Relaxed surfaces of Mg3ZnO4 (Pm-3m)

Miller indices refer to the conventional cell with roughly a = 4.3 Å. A slab's termination, or an adsorbate's site, needn't be the most stable one. Unless it was free, the lattice is the bulk crystal's, which may come from another functional.

A (110) slab (9 Mg, 12 O and 3 Zn atoms), relaxed in RPBE:
24
Lattice="4.3205 0 0 0 6.1102 0 0 0 23.4852" pbc="T T F"
O 0 4.603 7.228
Mg 2.16 4.579 7.379
Zn 0 3.148 8.681
O 2.16 3.094 8.722
O 2.16 6.046 8.746
Mg 0 6.011 8.765
O 0 1.545 10.093
Mg 2.16 1.531 10.094
O 0 4.582 10.284
Mg 2.16 4.575 10.273
Zn 0 0.018 11.743
O 2.16 0.036 11.743
Mg 0 3.032 11.743
O 2.16 3.029 11.743
O 0 4.582 13.201
Mg 2.16 4.575 13.212
O 0 1.545 13.392
Mg 2.16 1.531 13.391
Mg 0 6.011 14.721
O 2.16 6.046 14.739
Zn 0 3.148 14.804
O 2.16 3.094 14.764
Mg 2.16 4.579 16.106
O 0 4.603 16.257

A (110) slab with H added as an adsorbate (1 H, 18 Mg, 24 O and 6 Zn atoms, net moment 0.3 μB), relaxed in RPBE with the first 28 atoms held:
49
Lattice="4.3205 6.1102 0 -4.3205 6.1102 0 0 0 23.4852" pbc="T T F"
O 0 4.603 5.978
O 0 10.713 5.978
Mg -2.16 4.579 6.129
Mg 2.16 4.579 6.129
Zn 0 3.148 7.431
Zn 0 9.258 7.431
O -2.16 3.094 7.472
O 2.16 3.094 7.472
O -2.16 6.046 7.496
Mg 0 6.011 7.515
O 2.16 6.046 7.496
Mg 0 12.121 7.515
O 0 1.545 8.843
Mg -2.16 7.641 8.844
Mg 2.16 7.641 8.844
O 0 7.655 8.843
Mg -2.16 4.575 9.023
O 0 4.582 9.034
Mg 2.16 4.575 9.023
O 0 10.692 9.034
Zn 0 0.018 10.493
Mg 0 3.032 10.493
O -2.16 6.146 10.493
Zn 0 6.128 10.493
O 2.16 6.146 10.493
O -2.16 9.139 10.493
Mg 0 9.142 10.493
O 2.16 9.139 10.493
O 0 4.546 11.992
Mg -2.173 4.585 11.972
Mg 2.173 4.586 11.971
O -0.001 7.609 12.046
O 0 10.708 12.01
Mg -2.157 7.644 12.115
Mg 2.158 7.645 12.116
O 0.001 1.58 12.154
Mg 0.002 6.033 13.446
O -2.161 6.059 13.484
O 2.159 6.061 13.478
Zn 0 9.13 13.491
Mg -0.001 12.207 13.477
Zn 0.008 3.114 13.605
O -2.016 9.239 13.584
O 2.016 9.238 13.584
Mg -2.055 4.635 14.887
Mg 2.067 4.643 14.889
O 0.004 4.634 15.009
O -0.022 11.181 15.356
H -0.011 11.778 16.132

A (110) slab with H added as an adsorbate (1 H, 18 Mg, 24 O and 6 Zn atoms), relaxed in RPBE with the first 28 atoms held:
49
Lattice="4.3205 6.1102 0 -4.3205 6.1102 0 0 0 23.4852" pbc="T T F"
O 0 4.603 5.978
O 0 10.713 5.978
Mg -2.16 4.579 6.129
Mg 2.16 4.579 6.129
Zn 0 3.148 7.431
Zn 0 9.258 7.431
O -2.16 3.094 7.472
O 2.16 3.094 7.472
O -2.16 6.046 7.496
Mg 0 6.011 7.515
O 2.16 6.046 7.496
Mg 0 12.121 7.515
O 0 1.545 8.843
Mg -2.16 7.641 8.844
Mg 2.16 7.641 8.844
O 0 7.655 8.843
Mg -2.16 4.575 9.023
O 0 4.582 9.034
Mg 2.16 4.575 9.023
O 0 10.692 9.034
Zn 0 0.018 10.493
Mg 0 3.032 10.493
O -2.16 6.146 10.493
Zn 0 6.128 10.493
O 2.16 6.146 10.493
O -2.16 9.139 10.493
Mg 0 9.142 10.493
O 2.16 9.139 10.493
Mg 2.161 4.643 11.896
O 0.032 4.547 11.989
Mg -2.16 4.571 11.97
Mg -2.16 7.583 12.026
O -0.032 10.656 11.99
O 0.012 1.54 12.114
Mg 2.161 7.646 12.12
O -0.01 7.65 12.113
O -2.157 3.123 13.539
Mg 0.012 6.034 13.482
O 2.16 5.992 13.459
O -2.16 6.085 13.485
Mg -0.012 12.143 13.481
Zn -0.106 3.143 13.653
Zn 0.112 9.25 13.655
O -2.166 9.007 13.846
H -2.167 8.171 14.363
Mg -2.159 4.662 14.922
O 0.005 4.675 15.04
Mg 2.161 4.685 14.98
O -0.004 10.784 15.039

A (110) slab with H added as an adsorbate (1 H, 18 Mg, 24 O and 6 Zn atoms), relaxed in RPBE with the first 28 atoms held:
49
Lattice="4.3205 6.1102 0 -4.3205 6.1102 0 0 0 23.4852" pbc="T T F"
O 0 4.603 5.978
O 0 10.713 5.978
Mg -2.16 4.579 6.129
Mg 2.16 4.579 6.129
Zn 0 3.148 7.431
Zn 0 9.258 7.431
O -2.16 3.094 7.472
O 2.16 3.094 7.472
O -2.16 6.046 7.496
Mg 0 6.011 7.515
O 2.16 6.046 7.496
Mg 0 12.121 7.515
O 0 1.545 8.843
Mg -2.16 7.641 8.844
Mg 2.16 7.641 8.844
O 0 7.655 8.843
Mg -2.16 4.575 9.023
O 0 4.582 9.034
Mg 2.16 4.575 9.023
O 0 10.692 9.034
Zn 0 0.018 10.493
Mg 0 3.032 10.493
O -2.16 6.146 10.493
Zn 0 6.128 10.493
O 2.16 6.146 10.493
O -2.16 9.139 10.493
Mg 0 9.142 10.493
O 2.16 9.139 10.493
O 0 4.611 11.89
O 0 10.696 11.945
O -0.001 1.5 11.998
Mg -2.134 4.559 11.978
Mg 2.134 4.56 11.978
Mg -2.185 7.643 12.142
Mg 2.185 7.643 12.142
O 0 7.665 12.111
Mg -0.001 5.953 13.434
O -2.133 6.036 13.461
O 2.132 6.037 13.463
O -2.1 9.204 13.528
O 2.102 9.203 13.53
Zn 0 9.256 13.529
Mg 0 12.21 13.523
Zn -0.005 2.826 14.124
Mg -2.183 4.61 14.849
Mg 2.182 4.608 14.849
H 0.001 1.44 14.943
O -0.001 4.609 15.013
O 0 10.679 14.987

A (110) slab (18 Mg, 24 O and 6 Zn atoms), relaxed in RPBE with the first 28 atoms held:
48
Lattice="4.3205 6.1102 0 -4.3205 6.1102 0 0 0 23.4852" pbc="T T F"
O 0 4.603 5.978
O 0 10.713 5.978
Mg -2.16 4.579 6.129
Mg 2.16 4.579 6.129
Zn 0 3.148 7.431
Zn 0 9.258 7.431
O -2.16 3.094 7.472
O 2.16 3.094 7.472
O -2.16 6.046 7.496
Mg 0 6.011 7.515
O 2.16 6.046 7.496
Mg 0 12.121 7.515
O 0 1.545 8.843
Mg -2.16 7.641 8.844
Mg 2.16 7.641 8.844
O 0 7.655 8.843
Mg -2.16 4.575 9.023
O 0 4.582 9.034
Mg 2.16 4.575 9.023
O 0 10.692 9.034
Zn 0 0.018 10.493
Mg 0 3.032 10.493
O -2.16 6.146 10.493
Zn 0 6.128 10.493
O 2.16 6.146 10.493
O -2.16 9.139 10.493
Mg 0 9.142 10.493
O 2.16 9.139 10.493
Mg -2.16 4.576 11.963
O 0 4.577 11.951
Mg 2.16 4.575 11.963
O 0 10.695 11.952
O 0 1.547 12.148
Mg -2.156 7.64 12.142
Mg 2.157 7.64 12.142
O 0 7.65 12.134
O -2.173 3.092 13.515
O 2.172 3.092 13.515
O -2.156 6.045 13.491
Mg 0 6.009 13.47
O 2.156 6.045 13.491
Mg 0 12.122 13.476
Zn 0 3.14 13.555
Zn 0 9.262 13.554
Mg -2.165 4.577 14.858
Mg 2.166 4.576 14.858
O 0 4.587 15.003
O 0 10.723 15.012

A (310) slab (24 Mg, 32 O and 8 Zn atoms), relaxed in r2SCAN with the first 24 atoms held:
64
Lattice="4.2227 0 0 0 13.3534 0 0 0 24.335" pbc="T T F"
O 0 2.003 10.498
Mg 2.111 2.003 10.498
O 0 8.68 10.498
Mg 2.111 8.68 10.498
Mg 0 0 11.166
O 2.111 0 11.166
Zn 0 6.677 11.166
O 2.111 6.677 11.166
O 0 4.674 11.834
Mg 2.111 4.674 11.834
O 0 11.35 11.834
Mg 2.111 11.35 11.834
Zn 0 2.671 12.501
O 2.111 2.671 12.501
Mg 0 9.347 12.501
O 2.111 9.347 12.501
O 0 0.668 13.169
Mg 2.111 0.668 13.169
O 0 7.344 13.169
Mg 2.111 7.344 13.169
Mg 0 5.341 13.837
O 2.111 5.341 13.837
Zn 0 12.018 13.837
O 2.111 12.018 13.837
O 2.111 5.121 7.129
Zn 0 5.091 7.181
Mg 0 11.77 7.214
O 2.111 11.803 7.152
O 0 9.903 7.825
O 0 3.242 7.86
Mg 2.111 3.263 7.882
Mg 2.111 9.946 7.891
Zn 0 1.36 8.535
O 2.111 1.36 8.524
O 2.111 8.034 8.543
Mg 0 8.043 8.558
O 0 6.023 9.021
Mg 2.111 6.037 9.004
O 0 12.722 9.038
Mg 2.111 12.717 9.003
O 2.111 4.017 9.849
Zn 0 10.674 9.833
Mg 0 4.009 9.852
O 2.111 10.694 9.857
O 0 3.32 14.478
Mg 2.111 3.344 14.477
O 0 9.995 14.483
Mg 2.111 10.009 14.475
Mg 0 1.322 15.311
O 2.111 1.323 15.293
O 2.111 7.985 15.318
Zn 0 7.985 15.398
O 0 5.972 15.825
Mg 2.111 5.959 15.772
Mg 2.111 12.648 15.759
O 0 12.688 15.851
Mg 0 10.755 16.42
O 2.111 10.774 16.444
Zn 0 4.069 16.491
O 2.111 4.104 16.468
Mg 2.111 2.278 17.123
Mg 2.111 8.951 17.134
O 0 2.215 17.217
O 0 8.921 17.253

A (100) slab (15 Mg, 20 O and 5 Zn atoms), relaxed in r2SCAN with the first 16 atoms held:
40
Lattice="4.2227 0 0 0 4.2227 0 0 0 33.3222" pbc="T T F"
O 0 0 13.494
Mg 2.111 0 13.494
Mg 0 2.111 13.494
O 2.111 2.111 13.494
Zn 0 0 15.605
O 2.111 0 15.605
O 0 2.111 15.605
Mg 2.111 2.111 15.605
O 0 0 17.717
Mg 2.111 0 17.717
Mg 0 2.111 17.717
O 2.111 2.111 17.717
Zn 0 0 19.828
O 2.111 0 19.828
O 0 2.111 19.828
Mg 2.111 2.111 19.828
O 2.111 0 7.147
O 0 2.111 7.147
Zn 0 0 7.168
Mg 2.111 2.111 7.18
O 0 0 9.272
Mg 2.111 0 9.27
Mg 0 2.111 9.27
O 2.111 2.111 9.277
Zn 0 0 11.384
O 2.111 0 11.383
O 0 2.111 11.383
Mg 2.111 2.111 11.384
O 0 0 21.944
Mg 2.111 0 21.937
Mg 0 2.111 21.937
O 2.111 2.111 21.937
O 2.111 0 24.042
O 0 2.111 24.042
Mg 2.111 2.111 24.041
Zn 0 0 24.075
Mg 2.111 0 26.122
Mg 0 2.111 26.122
O 2.111 2.111 26.148
O 0 0 26.222
